Relaxed structures: Fm-3m HfC(100) on P63/mmc Cd(0001)

11 cells of HfC(100) on 16 of Cd(0001), with [012] along [7-5-20]; the film is strained by +3.8% and +0.5% in the plane and −0.6% along its normal. The learned potential PET-MAD placed the film on the substrate, for up to three pairs of terminations. DFT then relaxed up to 6 Å on each side of the interface, with the rest of the substrate held and the rest of the film rigid, and the same atoms of each slab alone.

The interface (55 C, 80 Cd and 55 Hf atoms), relaxed in r2SCAN+rVV10:
190
Lattice="-2.9809 10.3261 0 -11.9236 0 0 0 0 38.4" pbc="T T F"
Cd -10.438 0.86 7.648
Cd -7.457 0.86 7.648
Cd -4.476 0.86 7.648
Cd -1.495 0.86 7.648
Cd -11.928 3.441 7.648
Cd -8.947 3.441 7.648
Cd -5.966 3.441 7.648
Cd -2.986 3.441 7.648
Cd -13.419 6.023 7.648
Cd -10.438 6.023 7.648
Cd -7.457 6.023 7.648
Cd -4.476 6.023 7.648
Cd -11.928 8.604 7.648
Cd -8.947 8.604 7.648
Cd -5.966 8.604 7.648
Cd -2.986 8.604 7.648
Cd -11.926 1.722 10.46
Cd -8.946 1.722 10.46
Cd -5.965 1.722 10.46
Cd -2.984 1.722 10.46
Cd -10.436 4.304 10.46
Cd -7.455 4.304 10.46
Cd -4.474 4.304 10.46
Cd -1.493 4.304 10.46
Cd -11.926 6.885 10.46
Cd -8.946 6.885 10.46
Cd -5.965 6.885 10.46
Cd -2.984 6.885 10.46
Cd -13.417 9.467 10.46
Cd -10.436 9.467 10.46
Cd -7.455 9.467 10.46
Cd -4.474 9.467 10.46
Cd -10.433 0.861 13.183
Cd -7.452 0.861 13.183
Cd -4.471 0.861 13.183
Cd -1.49 0.861 13.183
Cd -11.924 3.442 13.183
Cd -8.943 3.442 13.183
Cd -5.962 3.442 13.183
Cd -2.981 3.442 13.183
Cd -13.414 6.024 13.183
Cd -10.433 6.024 13.183
Cd -7.452 6.024 13.183
Cd -4.471 6.024 13.183
Cd -11.924 8.605 13.183
Cd -8.943 8.605 13.183
Cd -5.962 8.605 13.183
Cd -2.981 8.605 13.183
Cd -2.63 6.836 15.584
Cd -2.744 1.427 15.74
Cd -9.045 5.195 15.732
Cd -6.068 6.94 15.738
Cd -9.545 0.31 15.836
Cd -7.12 2.344 15.761
Cd -4.495 4.239 15.79
Cd -10.752 7.94 15.812
Cd -8.263 9.909 15.752
Cd -11.823 2.285 16.015
Cd -3.486 9.684 16.047
Cd -12.014 5.276 16.059
Cd -9.436 2.866 17.546
Cd -2.13 3.711 17.524
Cd -8.48 7.477 17.513
Cd -5.918 9.292 17.535
Cd -6.821 4.675 17.611
Cd -4.809 1.808 17.673
Cd -13.153 8.38 17.673
Cd -10.506 10.264 17.804
Cd -3.978 6.507 17.957
Cd -10.035 0.535 19.291
Cd -2.328 1.322 19.307
Cd -11.741 3.213 19.283
Cd -9.217 5.18 19.32
Cd -13.329 5.947 19.285
Cd -10.858 7.717 19.314
Cd -3.579 9.118 19.302
Cd -7.132 2.345 19.376
Cd -4.444 4.093 19.383
Cd -6.358 6.988 19.4
Cd -8.144 9.764 19.384
C -9.815 0.422 21.603
C -2.508 1.364 21.617
C -7.114 2.299 21.622
C -11.718 3.237 21.621
C -4.395 4.174 21.622
C -9.001 5.106 21.619
C -13.615 6.051 21.598
C -6.302 6.992 21.63
C -10.904 7.94 21.611
C -3.586 8.861 21.604
C -8.191 9.81 21.625
Hf -12.121 0.9 21.689
Hf -4.799 1.827 21.686
Hf -9.421 2.769 21.682
Hf -2.088 3.703 21.679
Hf -6.715 4.646 21.69
Hf -11.311 5.574 21.691
Hf -3.983 6.526 21.658
Hf -8.605 7.455 21.692
Hf -13.206 8.401 21.662
Hf -5.883 9.347 21.686
Hf -10.504 10.271 21.666
C -3.991 6.522 23.849
C -13.207 8.4 23.849
Hf -9.82 0.42 23.909
C -12.122 0.89 23.864
Hf -2.501 1.359 23.914
C -4.806 1.828 23.859
Hf -7.111 2.295 23.91
C -9.414 2.767 23.86
Hf -11.717 3.238 23.916
C -2.095 3.707 23.858
Hf -4.399 4.177 23.909
C -6.703 4.645 23.86
Hf -9.008 5.115 23.916
C -11.311 5.584 23.865
Hf -13.614 6.054 23.907
Hf -6.291 6.991 23.911
C -8.601 7.462 23.863
Hf -10.907 7.932 23.909
Hf -3.583 8.868 23.907
C -5.888 9.338 23.859
Hf -8.196 9.809 23.912
C -10.498 10.278 23.852
C -9.819 0.422 26.181
Hf -12.123 0.889 26.181
C -2.502 1.361 26.181
Hf -4.807 1.828 26.181
C -7.109 2.299 26.181
Hf -9.414 2.767 26.181
C -11.716 3.238 26.181
Hf -2.097 3.705 26.181
C -4.399 4.177 26.181
Hf -6.704 4.644 26.181
C -9.006 5.115 26.181
Hf -11.31 5.583 26.181
C -13.613 6.054 26.181
Hf -3.994 6.522 26.181
C -6.296 6.993 26.181
Hf -8.601 7.46 26.181
C -10.903 7.932 26.181
Hf -13.207 8.399 26.181
C -3.586 8.87 26.181
Hf -5.891 9.338 26.181
C -8.193 9.809 26.181
Hf -10.497 10.277 26.181
Hf -9.819 0.42 28.449
Hf -2.502 1.359 28.449
Hf -7.109 2.298 28.449
Hf -11.716 3.237 28.449
Hf -4.399 4.175 28.449
Hf -9.006 5.114 28.449
Hf -13.613 6.053 28.449
Hf -6.296 6.992 28.449
Hf -10.903 7.93 28.449
Hf -3.586 8.869 28.449
Hf -8.193 9.808 28.449
C -12.124 0.888 28.495
C -4.808 1.826 28.495
C -9.415 2.765 28.495
C -2.098 3.704 28.495
C -6.705 4.643 28.495
C -11.311 5.581 28.495
C -3.995 6.52 28.495
C -8.601 7.459 28.495
C -13.208 8.398 28.495
C -5.892 9.336 28.495
C -10.498 10.275 28.495
Hf -12.124 0.888 30.686
Hf -4.807 1.827 30.686
Hf -9.414 2.766 30.686
Hf -2.097 3.705 30.686
Hf -6.704 4.643 30.686
Hf -11.311 5.582 30.686
Hf -3.994 6.521 30.686
Hf -8.601 7.46 30.686
Hf -13.208 8.398 30.686
Hf -5.891 9.337 30.686
Hf -10.498 10.276 30.686
C -9.82 0.417 30.758
C -2.503 1.356 30.758
C -7.11 2.295 30.758
C -11.717 3.234 30.758
C -4.4 4.172 30.758
C -9.007 5.111 30.758
C -13.614 6.05 30.758
C -6.297 6.989 30.758
C -10.904 7.927 30.758
C -3.587 8.866 30.758
C -8.194 9.805 30.758

The strained slab of Fm-3m HfC(100) alone (55 C and 55 Hf atoms), relaxed in r2SCAN+rVV10:
110
Lattice="-2.9809 10.3261 0 -11.9236 0 0 0 0 22.4" pbc="T T F"
C -9.819 0.419 6.615
C -2.502 1.358 6.615
C -7.109 2.297 6.615
C -11.716 3.235 6.615
C -4.399 4.174 6.615
C -9.006 5.113 6.615
C -13.613 6.052 6.615
C -6.296 6.99 6.615
C -10.903 7.929 6.615
C -3.586 8.868 6.615
C -8.193 9.806 6.615
Hf -12.122 0.89 6.691
Hf -4.806 1.829 6.691
Hf -9.413 2.768 6.691
Hf -2.096 3.707 6.691
Hf -6.703 4.646 6.691
Hf -11.309 5.584 6.691
Hf -3.993 6.523 6.691
Hf -8.6 7.462 6.691
Hf -13.207 8.4 6.691
Hf -5.89 9.339 6.691
Hf -10.496 10.278 6.691
Hf -9.819 0.421 8.921
C -12.123 0.89 8.887
Hf -2.502 1.359 8.921
C -4.806 1.829 8.887
Hf -7.109 2.298 8.921
C -9.413 2.768 8.887
Hf -11.716 3.237 8.921
C -2.096 3.706 8.887
Hf -4.399 4.176 8.921
C -6.703 4.645 8.887
Hf -9.006 5.115 8.921
C -11.31 5.584 8.887
Hf -13.613 6.053 8.921
C -3.993 6.523 8.887
Hf -6.296 6.992 8.921
C -8.6 7.461 8.887
Hf -10.903 7.931 8.921
C -13.206 8.4 8.887
Hf -3.586 8.87 8.921
C -5.89 9.339 8.887
Hf -8.193 9.808 8.921
C -10.496 10.278 8.887
C -9.818 0.422 11.201
Hf -12.123 0.89 11.201
C -2.502 1.361 11.201
Hf -4.806 1.828 11.201
C -7.108 2.3 11.201
Hf -9.413 2.767 11.201
C -11.715 3.238 11.201
Hf -2.096 3.706 11.201
C -4.398 4.177 11.201
Hf -6.703 4.644 11.201
C -9.005 5.116 11.201
Hf -11.31 5.583 11.201
C -13.612 6.055 11.201
Hf -3.993 6.522 11.201
C -6.295 6.993 11.201
Hf -8.6 7.461 11.201
C -10.902 7.932 11.201
Hf -13.207 8.399 11.201
C -3.586 8.871 11.201
Hf -5.89 9.338 11.201
C -8.192 9.81 11.201
Hf -10.497 10.277 11.201
Hf -9.818 0.421 13.469
C -12.124 0.888 13.515
Hf -2.501 1.36 13.469
C -4.807 1.827 13.515
Hf -7.108 2.298 13.469
C -9.414 2.766 13.515
Hf -11.715 3.237 13.469
C -2.097 3.704 13.515
Hf -4.398 4.176 13.469
C -6.704 4.643 13.515
Hf -9.005 5.115 13.469
C -11.311 5.582 13.515
Hf -13.612 6.053 13.469
C -3.994 6.521 13.515
Hf -6.295 6.992 13.469
C -8.601 7.459 13.515
Hf -10.902 7.931 13.469
C -13.208 8.398 13.515
Hf -3.585 8.87 13.469
C -5.891 9.337 13.515
Hf -8.192 9.808 13.469
C -10.498 10.275 13.515
Hf -12.123 0.889 15.706
Hf -4.806 1.827 15.706
Hf -9.413 2.766 15.706
Hf -2.096 3.705 15.706
Hf -6.703 4.644 15.706
Hf -11.31 5.582 15.706
Hf -3.994 6.521 15.706
Hf -8.6 7.46 15.706
Hf -13.207 8.399 15.706
Hf -5.89 9.337 15.706
Hf -10.497 10.276 15.706
C -9.819 0.418 15.778
C -2.502 1.357 15.778
C -7.109 2.295 15.778
C -11.716 3.234 15.778
C -4.399 4.173 15.778
C -9.006 5.111 15.778
C -13.613 6.05 15.778
C -6.296 6.989 15.778
C -10.903 7.928 15.778
C -3.586 8.866 15.778
C -8.193 9.805 15.778
